Relaxed structures from a DFT study of Me-amd adsorbed on Ni-terminated δ-Ni2Si(100) (axes b < a < c)

They can include metastable forms and reference structures, such as a clean host or a free molecule. Learned potentials proposed many of the starting structures, and made any amorphous part.

A slab (C4H9N2Ni48Si24), relaxed in rev-vdW-DF2 with the first 32 atoms held:
87
Lattice="10.2355 0 0 -0.551 10.2207 0 0 0 25" pbc="T T F"
Ni 0.311 1.679 6
Ni 7.85 4.234 6
Ni 5.154 6.789 6
Ni 2.457 9.344 6
Ni 4.737 0.949 6.646
Ni 2.041 3.504 6.646
Ni 9.58 6.059 6.646
Ni 6.883 8.614 6.646
Si 9.008 0.055 6.872
Si 6.311 2.61 6.872
Si 3.615 5.165 6.872
Si 0.918 7.72 6.872
Si 2.542 1.332 7.232
Si -0.155 3.887 7.232
Si 7.384 6.443 7.232
Si 4.687 8.998 7.232
Ni 8.507 2.226 7.459
Ni 5.81 4.782 7.459
Ni 3.114 7.337 7.459
Ni 0.417 9.892 7.459
Ni 6.777 0.401 8.104
Ni 4.081 2.956 8.104
Ni 1.384 5.511 8.104
Ni 8.923 8.067 8.104
Ni 0.762 2.154 8.508
Ni 8.3 4.709 8.508
Ni 5.604 7.264 8.508
Ni 2.907 9.819 8.508
Ni 9.268 0.329 9.154
Ni 6.571 2.884 9.154
Ni 3.874 5.439 9.154
Ni 1.178 7.994 9.154
Si 4.99 1.229 9.35
Si 2.3 3.778 9.35
Si 9.846 6.326 9.35
Si 7.135 8.881 9.262
Si 8.731 2.469 9.784
Si 6.036 5.017 9.791
Si 3.337 7.574 9.791
Si 0.647 10.129 9.784
Ni 2.776 1.581 9.934
Ni 0.081 4.135 9.934
Ni 7.621 6.685 9.896
Ni 4.917 9.248 9.896
Ni 4.502 3.398 10.537
Ni 1.802 5.956 10.537
Ni 7.162 0.851 10.572
Ni 9.351 8.475 10.572
Ni 0.358 1.728 11.043
Ni 7.901 4.283 11.034
Ni 2.503 9.398 11.034
Ni 5.167 6.804 11.068
Ni 6.854 8.584 11.454
Ni 4.746 0.898 11.594
Ni 2.031 3.493 11.581
Ni 9.529 6.065 11.594
Si 8.978 0.023 12.013
Ni 8.487 2.224 12.215
Ni 5.803 4.724 12.229
Si 7.342 6.442 12.209
Ni 3.056 7.326 12.229
Si 4.689 8.955 12.21
Ni 0.415 9.872 12.215
Si 2.546 1.324 12.267
Si 6.247 2.492 12.274
Si -0.163 3.891 12.266
Si 3.565 5.112 12.289
Si 0.803 7.65 12.275
Ni 4.055 2.92 12.893
Ni 1.349 5.484 12.893
Ni 6.877 0.246 12.985
Ni 8.762 8.158 12.985
N 8.33 8.421 14.816
N 6.613 10.05 14.816
H 5.431 0.994 14.988
H 9.584 6.752 14.99
C 7.504 9.27 15.445
C 6.222 0.599 15.638
C 9.149 7.523 15.639
H 6.704 1.463 16.131
H -0.249 8.05 16.13
H 8.552 7.006 16.409
H 5.185 10.196 16.407
C 7.577 9.344 16.958
H 7.838 0.113 17.323
H 8.591 9.139 17.316
H 6.903 8.605 17.423

A slab (C4H9N2Ni48Si24), relaxed in rev-vdW-DF2 with the first 32 atoms held:
87
Lattice="10.2355 0 0 -0.551 10.2207 0 0 0 25" pbc="T T F"
Ni 0.311 1.679 6
Ni 7.85 4.234 6
Ni 5.154 6.789 6
Ni 2.457 9.344 6
Ni 4.737 0.949 6.646
Ni 2.041 3.504 6.646
Ni 9.58 6.059 6.646
Ni 6.883 8.614 6.646
Si 9.008 0.055 6.872
Si 6.311 2.61 6.872
Si 3.615 5.165 6.872
Si 0.918 7.72 6.872
Si 2.542 1.332 7.232
Si -0.155 3.887 7.232
Si 7.384 6.443 7.232
Si 4.687 8.998 7.232
Ni 8.507 2.226 7.459
Ni 5.81 4.782 7.459
Ni 3.114 7.337 7.459
Ni 0.417 9.892 7.459
Ni 6.777 0.401 8.104
Ni 4.081 2.956 8.104
Ni 1.384 5.511 8.104
Ni 8.923 8.067 8.104
Ni 0.762 2.154 8.508
Ni 8.3 4.709 8.508
Ni 5.604 7.264 8.508
Ni 2.907 9.819 8.508
Ni 9.268 0.329 9.154
Ni 6.571 2.884 9.154
Ni 3.874 5.439 9.154
Ni 1.178 7.994 9.154
Si 2.297 3.773 9.34
Si 9.835 6.331 9.343
Si 4.998 1.208 9.358
Si 7.13 8.889 9.369
Si 8.736 2.468 9.774
Si 6.033 5.035 9.785
Si 3.348 7.585 9.76
Si 0.657 10.125 9.787
Ni 2.782 1.578 9.927
Ni 0.074 4.13 9.928
Ni 7.618 6.697 9.93
Ni 4.914 9.238 9.993
Ni 4.506 3.391 10.53
Ni 1.786 5.936 10.506
Ni 9.334 8.515 10.534
Ni 7.186 0.83 10.556
Ni 0.372 1.711 11.022
Ni 7.883 4.298 11.024
Ni 5.208 6.852 11.065
Ni 2.518 9.402 11.068
Ni 4.736 0.891 11.605
Ni 2.015 3.465 11.571
Ni 9.549 6.038 11.576
Ni 6.816 8.608 11.618
Ni 3.078 7.297 12.092
Ni 8.516 2.233 12.159
Si 6.26 2.568 12.177
Ni 5.788 4.767 12.217
Si 3.551 5.08 12.196
Si 0.843 7.653 12.233
Ni 0.402 9.868 12.22
Si 8.412 10.217 12.192
Si 2.551 1.306 12.263
Si -0.159 3.885 12.266
Si 7.361 6.449 12.264
Si 4.675 8.996 12.573
Ni 6.831 0.464 12.915
Ni 4.058 2.925 12.877
Ni 1.358 5.477 12.865
Ni 8.89 8.043 12.886
H 3.385 7.083 14.246
N 4.478 8.861 14.413
N 6.554 0.338 14.776
C 3.594 7.858 15.003
H 8.084 1.72 15.086
H 2.621 8.28 15.311
C 5.117 9.718 15.258
C 7.278 1.249 15.661
H 4.065 7.349 15.858
H 6.625 2.055 16.04
H 7.73 0.721 16.516
C 4.782 9.679 16.725
H 3.71 9.503 16.878
H 5.601 0.399 17.215
H 5.327 8.866 17.232

A slab (C4H9N2Ni48Si24), relaxed in rev-vdW-DF2 with the first 32 atoms held:
87
Lattice="10.2355 0 0 -0.551 10.2207 0 0 0 25" pbc="T T F"
Ni 0.311 1.679 6
Ni 7.85 4.234 6
Ni 5.154 6.789 6
Ni 2.457 9.344 6
Ni 4.737 0.949 6.646
Ni 2.041 3.504 6.646
Ni 9.58 6.059 6.646
Ni 6.883 8.614 6.646
Si 9.008 0.055 6.872
Si 6.311 2.61 6.872
Si 3.615 5.165 6.872
Si 0.918 7.72 6.872
Si 2.542 1.332 7.232
Si -0.155 3.887 7.232
Si 7.384 6.443 7.232
Si 4.687 8.998 7.232
Ni 8.507 2.226 7.459
Ni 5.81 4.782 7.459
Ni 3.114 7.337 7.459
Ni 0.417 9.892 7.459
Ni 6.777 0.401 8.104
Ni 4.081 2.956 8.104
Ni 1.384 5.511 8.104
Ni 8.923 8.067 8.104
Ni 0.762 2.154 8.508
Ni 8.3 4.709 8.508
Ni 5.604 7.264 8.508
Ni 2.907 9.819 8.508
Ni 9.268 0.329 9.154
Ni 6.571 2.884 9.154
Ni 3.874 5.439 9.154
Ni 1.178 7.994 9.154
Si 4.994 1.23 9.325
Si 9.841 6.331 9.345
Si 2.295 3.776 9.357
Si 7.156 8.891 9.352
Si 8.726 2.437 9.805
Si 6.034 5.021 9.793
Si 3.347 7.566 9.788
Si 0.626 10.132 9.772
Ni 2.773 1.574 9.925
Ni 0.067 4.133 9.935
Ni 7.617 6.682 9.924
Ni 4.927 9.246 9.886
Ni 4.489 3.401 10.53
Ni 1.804 5.948 10.534
Ni 7.138 0.838 10.583
Ni 9.336 8.467 10.558
Ni 0.372 1.75 11.035
Ni 2.483 9.366 11.039
Ni 7.878 4.231 11.056
Ni 5.234 6.862 11.054
Ni 4.708 0.921 11.544
Ni 2.022 3.486 11.594
Ni 9.535 6.026 11.573
Ni 6.92 8.631 11.573
Ni 0.349 9.882 12.131
Ni 8.507 2.134 12.233
Si 6.264 2.541 12.236
Ni 5.764 4.759 12.211
Ni 3.109 7.284 12.216
Si 0.872 7.65 12.186
Si 4.667 8.978 12.168
Si 2.529 1.305 12.251
Si -0.187 3.86 12.268
Si 3.528 5.069 12.339
Si 7.365 6.42 12.254
Si 8.364 10.165 12.696
Ni 4.063 2.889 12.896
Ni 1.32 5.484 12.901
Ni 6.673 0.361 12.994
Ni 8.929 7.943 12.993
N 8.528 9.431 14.454
H 0.304 10.021 14.557
N 6.265 9.853 14.766
H 4.842 0.191 15.158
C 7.363 9.299 15.206
C -0.489 9.696 15.25
H 4.616 8.684 15.434
C 5.032 9.702 15.543
H -0.127 8.797 15.771
H 10.118 0.284 15.979
H 8.308 7.874 16.513
C 7.42 8.515 16.488
H 6.533 7.875 16.585
H 5.197 9.907 16.612
H 7.448 9.18 17.368

A slab (C4H9N2Ni48Si24), relaxed in rev-vdW-DF2 with the first 32 atoms held:
87
Lattice="10.2355 0 0 -0.551 10.2207 0 0 0 25" pbc="T T F"
Ni 0.311 1.679 6
Ni 7.85 4.234 6
Ni 5.154 6.789 6
Ni 2.457 9.344 6
Ni 4.737 0.949 6.646
Ni 2.041 3.504 6.646
Ni 9.58 6.059 6.646
Ni 6.883 8.614 6.646
Si 9.008 0.055 6.872
Si 6.311 2.61 6.872
Si 3.615 5.165 6.872
Si 0.918 7.72 6.872
Si 2.542 1.332 7.232
Si -0.155 3.887 7.232
Si 7.384 6.443 7.232
Si 4.687 8.998 7.232
Ni 8.507 2.226 7.459
Ni 5.81 4.782 7.459
Ni 3.114 7.337 7.459
Ni 0.417 9.892 7.459
Ni 6.777 0.401 8.104
Ni 4.081 2.956 8.104
Ni 1.384 5.511 8.104
Ni 8.923 8.067 8.104
Ni 0.762 2.154 8.508
Ni 8.3 4.709 8.508
Ni 5.604 7.264 8.508
Ni 2.907 9.819 8.508
Ni 9.268 0.329 9.154
Ni 6.571 2.884 9.154
Ni 3.874 5.439 9.154
Ni 1.178 7.994 9.154
Si 4.99 1.215 9.261
Si 2.293 3.784 9.35
Si 9.839 6.333 9.349
Si 7.15 8.882 9.35
Si 8.737 2.463 9.784
Si 6.034 5.024 9.784
Si 3.339 7.572 9.791
Si 0.64 10.13 9.791
Ni 2.771 1.582 9.895
Ni 0.079 4.136 9.934
Ni 7.62 6.69 9.934
Ni 4.925 9.24 9.895
Ni 1.805 5.953 10.537
Ni 9.341 8.511 10.537
Ni 7.205 0.809 10.573
Ni 4.465 3.405 10.573
Ni 0.357 1.732 11.034
Ni 7.896 4.282 11.043
Ni 5.204 6.837 11.034
Ni 2.47 9.358 11.068
Ni 4.708 0.918 11.453
Ni 2.048 3.453 11.594
Ni 9.569 6.048 11.581
Ni 6.832 8.619 11.594
Si 6.281 2.578 12.016
Si 2.543 1.289 12.207
Ni 8.505 2.206 12.215
Ni 5.79 4.778 12.215
Ni 3.106 7.278 12.23
Si 4.644 8.996 12.207
Ni 0.358 9.881 12.23
Si -0.152 3.879 12.266
Si 3.55 5.045 12.276
Si 7.375 6.445 12.266
Si 0.868 7.667 12.289
Si 8.341 10.204 12.277
Ni 1.357 5.475 12.893
Ni 8.888 8.038 12.893
Ni 6.614 0.49 12.986
Ni 4.178 2.798 12.986
N 6.166 0.736 14.816
N 4.448 2.364 14.816
H 2.72 3.538 14.979
H 6.879 9.293 14.978
C 5.327 1.571 15.446
C 3.494 3.121 15.636
C 6.421 10.043 15.636
H 7.792 0.344 16.161
H 3.972 3.968 16.161
H 2.987 2.482 16.378
H 5.809 9.502 16.377
C 5.367 1.613 16.962
H 6.366 1.381 17.341
H 5.086 2.601 17.34
H 4.667 0.879 17.393

A slab (C4H9N2Ni48Si24), relaxed in rev-vdW-DF2 with the first 32 atoms held:
87
Lattice="10.2355 0 0 -0.551 10.2207 0 0 0 25" pbc="T T F"
Ni 0.311 1.679 6
Ni 7.85 4.234 6
Ni 5.154 6.789 6
Ni 2.457 9.344 6
Ni 4.737 0.949 6.646
Ni 2.041 3.504 6.646
Ni 9.58 6.059 6.646
Ni 6.883 8.614 6.646
Si 9.008 0.055 6.872
Si 6.311 2.61 6.872
Si 3.615 5.165 6.872
Si 0.918 7.72 6.872
Si 2.542 1.332 7.232
Si -0.155 3.887 7.232
Si 7.384 6.443 7.232
Si 4.687 8.998 7.232
Ni 8.507 2.226 7.459
Ni 5.81 4.782 7.459
Ni 3.114 7.337 7.459
Ni 0.417 9.892 7.459
Ni 6.777 0.401 8.104
Ni 4.081 2.956 8.104
Ni 1.384 5.511 8.104
Ni 8.923 8.067 8.104
Ni 0.762 2.154 8.508
Ni 8.3 4.709 8.508
Ni 5.604 7.264 8.508
Ni 2.907 9.819 8.508
Ni 9.268 0.329 9.154
Ni 6.571 2.884 9.154
Ni 3.874 5.439 9.154
Ni 1.178 7.994 9.154
Si 2.297 3.774 9.34
Si 9.835 6.331 9.342
Si 4.998 1.208 9.358
Si 7.129 8.889 9.37
Si 8.736 2.468 9.774
Si 6.033 5.035 9.785
Si 3.348 7.585 9.759
Si 0.657 10.126 9.787
Ni 2.782 1.578 9.927
Ni 0.074 4.13 9.928
Ni 7.617 6.697 9.93
Ni 4.913 9.238 9.993
Ni 4.506 3.391 10.53
Ni 1.786 5.936 10.506
Ni 9.334 8.515 10.534
Ni 7.186 0.83 10.556
Ni 0.372 1.712 11.022
Ni 7.883 4.297 11.024
Ni 5.207 6.851 11.065
Ni 2.518 9.402 11.068
Ni 4.736 0.892 11.605
Ni 2.016 3.466 11.572
Ni 9.548 6.037 11.575
Ni 6.815 8.608 11.619
Ni 3.078 7.298 12.092
Ni 8.516 2.233 12.158
Si 6.26 2.568 12.178
Ni 5.788 4.767 12.218
Si 3.551 5.082 12.201
Si 0.842 7.654 12.227
Ni 0.402 9.869 12.219
Si 8.412 10.217 12.191
Si 2.55 1.307 12.263
Si -0.159 3.885 12.266
Si 7.361 6.449 12.264
Si 4.672 8.999 12.575
Ni 6.83 0.464 12.916
Ni 4.058 2.925 12.878
Ni 1.357 5.478 12.864
Ni 8.89 8.043 12.885
H 3.309 7.135 14.239
N 4.472 8.867 14.415
N 6.562 0.332 14.778
C 3.558 7.89 15.003
H 8.075 1.736 15.069
H 2.607 8.346 15.331
C 5.127 9.71 15.261
C 7.304 1.23 15.662
H 4.02 7.351 15.845
H 6.652 2.008 16.096
H 7.805 0.684 16.478
C 4.81 9.648 16.732
H 3.727 9.569 16.893
H 5.276 8.763 17.195
H 5.725 0.315 17.256
